Relaxed structures from a DFT study of CH2NH adsorbed on Si-terminated HfSi(210) (axes b < c < a)

They can include metastable forms and reference structures, such as a clean host or a free molecule. Learned potentials proposed many of the starting structures, and made any amorphous part.

A slab (CH3Hf24NSi24), relaxed in rev-vdW-DF2 with the first 20 atoms held:
53
Lattice="11.48 0 0 -4.7718 9.3161 0 0 0 22.5" pbc="T T F"
Si 0.788 1.233 6
Si 4.815 4.577 6
Si -1.598 5.891 6
Si 2.429 9.235 6
Hf 9.566 1.217 6.156
Hf 3.223 2.393 6.156
Hf 7.18 5.875 6.156
Hf 0.837 7.051 6.156
Hf 6.514 2.595 6.669
Hf 0.172 3.771 6.669
Hf 4.129 7.253 6.669
Hf -2.214 8.428 6.669
Si 4.923 0.411 6.825
Si 8.95 3.754 6.825
Si 2.537 5.069 6.825
Si 6.564 8.412 6.825
Si 2.329 3.303 8.543
Si 7.395 4.618 8.543
Si -0.057 7.961 8.543
Si 5.009 9.276 8.543
Hf 4.692 4.638 8.742
Hf 2.298 9.273 8.745
Hf 0.735 1.115 8.765
Hf -1.658 5.769 8.765
Hf 4.028 1.325 9.231
Hf 9.179 2.483 9.242
Hf 1.643 5.997 9.241
Si 6.454 2.527 9.326
Si 0.069 3.769 9.348
Hf 6.77 7.133 9.317
Si 4.06 7.199 9.382
Si -2.32 8.411 9.354
Si 4.9 3.237 11.162
Hf 2.23 3.358 11.174
Hf -0.128 8 11.181
Hf 4.95 9.257 11.18
Si -0.162 2.123 11.345
Hf 7.308 4.53 11.254
Si -2.527 6.772 11.33
Si 2.574 7.99 11.371
Hf 1.651 0.204 11.594
Hf 6.746 1.252 11.601
Hf -0.796 4.78 11.625
Hf 4.408 5.874 11.694
Si 4.043 1.19 12.082
Si 9.02 2.591 12.061
Si 1.621 5.858 12.066
Si 6.707 7.534 12.173
N 6.033 5.156 13.043
H 5.829 4.38 13.686
C 6.649 6.336 13.692
H 7.645 6.123 14.121
H 6.016 6.771 14.488

A slab (CH3Hf24NSi24), relaxed in rev-vdW-DF2 with the first 20 atoms held:
53
Lattice="11.48 0 0 -4.7718 9.3161 0 0 0 22.5" pbc="T T F"
Si 0.788 1.233 6
Si 4.815 4.577 6
Si -1.598 5.891 6
Si 2.429 9.235 6
Hf 9.566 1.217 6.156
Hf 3.223 2.393 6.156
Hf 7.18 5.875 6.156
Hf 0.837 7.051 6.156
Hf 6.514 2.595 6.669
Hf 0.172 3.771 6.669
Hf 4.129 7.253 6.669
Hf -2.214 8.428 6.669
Si 4.923 0.411 6.825
Si 8.95 3.754 6.825
Si 2.537 5.069 6.825
Si 6.564 8.412 6.825
Si 2.329 3.303 8.543
Si 7.395 4.618 8.543
Si -0.057 7.961 8.543
Si 5.009 9.276 8.543
Hf 2.299 9.267 8.745
Hf 0.735 1.107 8.754
Hf 4.677 4.613 8.751
Hf -1.64 5.766 8.766
Hf 4.018 1.329 9.212
Si 6.464 2.508 9.325
Hf 9.185 2.489 9.255
Hf 1.678 5.983 9.297
Hf 6.789 7.14 9.254
Si -2.32 8.414 9.34
Si 0.086 3.761 9.358
Si 4.083 7.191 9.368
Si 5.027 3.247 11.155
Hf 7.388 4.529 11.185
Si 2.554 8.02 11.234
Hf -0.179 8.056 11.17
Hf 4.986 9.201 11.197
Hf 2.255 3.391 11.275
Si -0.143 2.086 11.354
Si -2.543 6.752 11.35
Hf 1.587 0.087 11.617
Hf 6.742 1.236 11.616
Hf -0.854 4.725 11.616
Hf 4.326 5.85 11.677
Si 3.998 1.21 12.05
Si 9.022 2.535 12.077
Si 1.398 6.02 12.116
Si 6.624 7.202 12.067
N 3.232 4.39 13.041
C 2.687 5.649 13.539
H 3.81 3.876 13.717
H 3.488 6.463 13.674
H 2.23 5.604 14.542

A slab (CH3Hf24NSi24), relaxed in rev-vdW-DF2 with the first 20 atoms held:
53
Lattice="11.48 0 0 -4.7718 9.3161 0 0 0 22.5" pbc="T T F"
Si 0.788 1.233 6
Si 4.815 4.577 6
Si -1.598 5.891 6
Si 2.429 9.235 6
Hf 9.566 1.217 6.156
Hf 3.223 2.393 6.156
Hf 7.18 5.875 6.156
Hf 0.837 7.051 6.156
Hf 6.514 2.595 6.669
Hf 0.172 3.771 6.669
Hf 4.129 7.253 6.669
Hf -2.214 8.428 6.669
Si 4.923 0.411 6.825
Si 8.95 3.754 6.825
Si 2.537 5.069 6.825
Si 6.564 8.412 6.825
Si 2.329 3.303 8.543
Si 7.395 4.618 8.543
Si -0.057 7.961 8.543
Si 5.009 9.276 8.543
Hf 0.722 1.107 8.754
Hf 4.685 4.618 8.759
Hf -1.651 5.766 8.75
Hf 2.3 9.273 8.75
Hf 4.03 1.339 9.241
Hf 9.166 2.485 9.223
Si 6.445 2.526 9.344
Si 0.069 3.772 9.335
Hf 1.646 5.999 9.252
Hf 6.809 7.178 9.3
Si 4.073 7.191 9.366
Si -2.296 8.431 9.36
Si -0.163 2.167 11.211
Hf 2.243 3.358 11.185
Hf 7.385 4.488 11.181
Si -2.507 6.708 11.228
Hf -0.135 7.995 11.186
Hf 5.027 9.187 11.243
Si 2.57 7.985 11.346
Si 4.949 3.31 11.362
Hf 6.731 1.245 11.61
Hf -0.804 4.747 11.623
Hf 4.301 5.873 11.623
Hf 1.493 0.053 11.684
Si 9.044 2.543 12.05
Si 3.95 1.175 12.052
Si 1.585 5.851 12.073
Si 6.64 6.977 12.109
C 6.41 9.313 13.301
N -4.155 8.191 13.359
H 5.34 9.032 13.508
H -0.039 0.823 13.981
H -3.724 7.917 14.249

A slab (CH3Hf24NSi24), relaxed in rev-vdW-DF2 with the first 20 atoms held:
53
Lattice="11.48 0 0 -4.7718 9.3161 0 0 0 22.5" pbc="T T F"
Si 0.788 1.233 6
Si 4.815 4.577 6
Si -1.598 5.891 6
Si 2.429 9.235 6
Hf 9.566 1.217 6.156
Hf 3.223 2.393 6.156
Hf 7.18 5.875 6.156
Hf 0.837 7.051 6.156
Hf 6.514 2.595 6.669
Hf 0.172 3.771 6.669
Hf 4.129 7.253 6.669
Hf -2.214 8.428 6.669
Si 4.923 0.411 6.825
Si 8.95 3.754 6.825
Si 2.537 5.069 6.825
Si 6.564 8.412 6.825
Si 2.329 3.303 8.543
Si 7.395 4.618 8.543
Si -0.057 7.961 8.543
Si 5.009 9.276 8.543
Hf 4.684 4.609 8.745
Hf 0.746 1.108 8.766
Hf -1.65 5.765 8.754
Hf 2.291 9.27 8.75
Hf 1.632 5.987 9.212
Hf 4.063 1.325 9.296
Hf 9.175 2.482 9.254
Si 0.066 3.756 9.34
Hf 6.799 7.147 9.255
Si 4.079 7.165 9.325
Si 6.468 2.532 9.368
Si -2.3 8.419 9.358
Hf 2.208 3.398 11.17
Si 4.941 3.362 11.234
Hf 7.371 4.543 11.197
Si 2.642 7.905 11.155
Hf 5.003 9.187 11.185
Hf -0.131 8.049 11.275
Si -0.157 2.093 11.35
Si -2.529 6.744 11.354
Hf 1.533 0.066 11.616
Hf -0.799 4.745 11.617
Hf 4.356 5.894 11.616
Hf 6.71 1.192 11.676
Si 1.613 5.868 12.05
Si 3.785 1.361 12.115
Si 9.009 2.544 12.067
Si 6.636 7.193 12.077
N 0.847 9.046 13.042
C 5.075 0.99 13.537
H 5.878 1.804 13.672
H 1.424 8.532 13.718
H 4.619 0.947 14.541

A slab (CH3Hf24NSi24), relaxed in rev-vdW-DF2 with the first 20 atoms held:
53
Lattice="11.48 0 0 -4.7718 9.3161 0 0 0 22.5" pbc="T T F"
Si 0.788 1.233 6
Si 4.815 4.577 6
Si -1.598 5.891 6
Si 2.429 9.235 6
Hf 9.566 1.217 6.156
Hf 3.223 2.393 6.156
Hf 7.18 5.875 6.156
Hf 0.837 7.051 6.156
Hf 6.514 2.595 6.669
Hf 0.172 3.771 6.669
Hf 4.129 7.253 6.669
Hf -2.214 8.428 6.669
Si 4.923 0.411 6.825
Si 8.95 3.754 6.825
Si 2.537 5.069 6.825
Si 6.564 8.412 6.825
Si 2.329 3.303 8.543
Si 7.395 4.618 8.543
Si -0.057 7.961 8.543
Si 5.009 9.276 8.543
Hf 7.077 -0.001 8.704
Hf -1.647 5.767 8.746
Hf 0.726 1.11 8.776
Hf 4.689 4.613 8.775
Hf 4.035 1.348 9.247
Hf 1.631 5.973 9.191
Hf 9.178 2.489 9.25
Si 0.073 3.749 9.342
Hf 6.793 7.136 9.259
Si 4.074 7.171 9.347
Si -2.317 8.428 9.33
Si 6.458 2.534 9.41
Si 2.429 7.904 10.997
Hf 2.251 3.36 11.183
Hf 7.373 4.565 11.195
Hf -0.178 8.026 11.169
Si -2.474 6.731 11.303
Hf 4.904 9.172 11.342
Si -0.136 2.078 11.386
Si 4.968 3.375 11.405
Hf 1.641 0.103 11.627
Hf -0.757 4.759 11.61
Hf 6.844 1.157 11.711
Hf 4.343 6.066 11.739
Si 9.069 2.661 12.006
Si 1.599 5.886 12.044
Si 6.837 7.196 12.042
Si 4.035 1.225 12.08
N 4.32 7.877 13.14
C 3.532 9.069 13.325
H 2.436 8.859 13.466
H 5.051 7.835 13.858
H 8.676 0.377 14.149
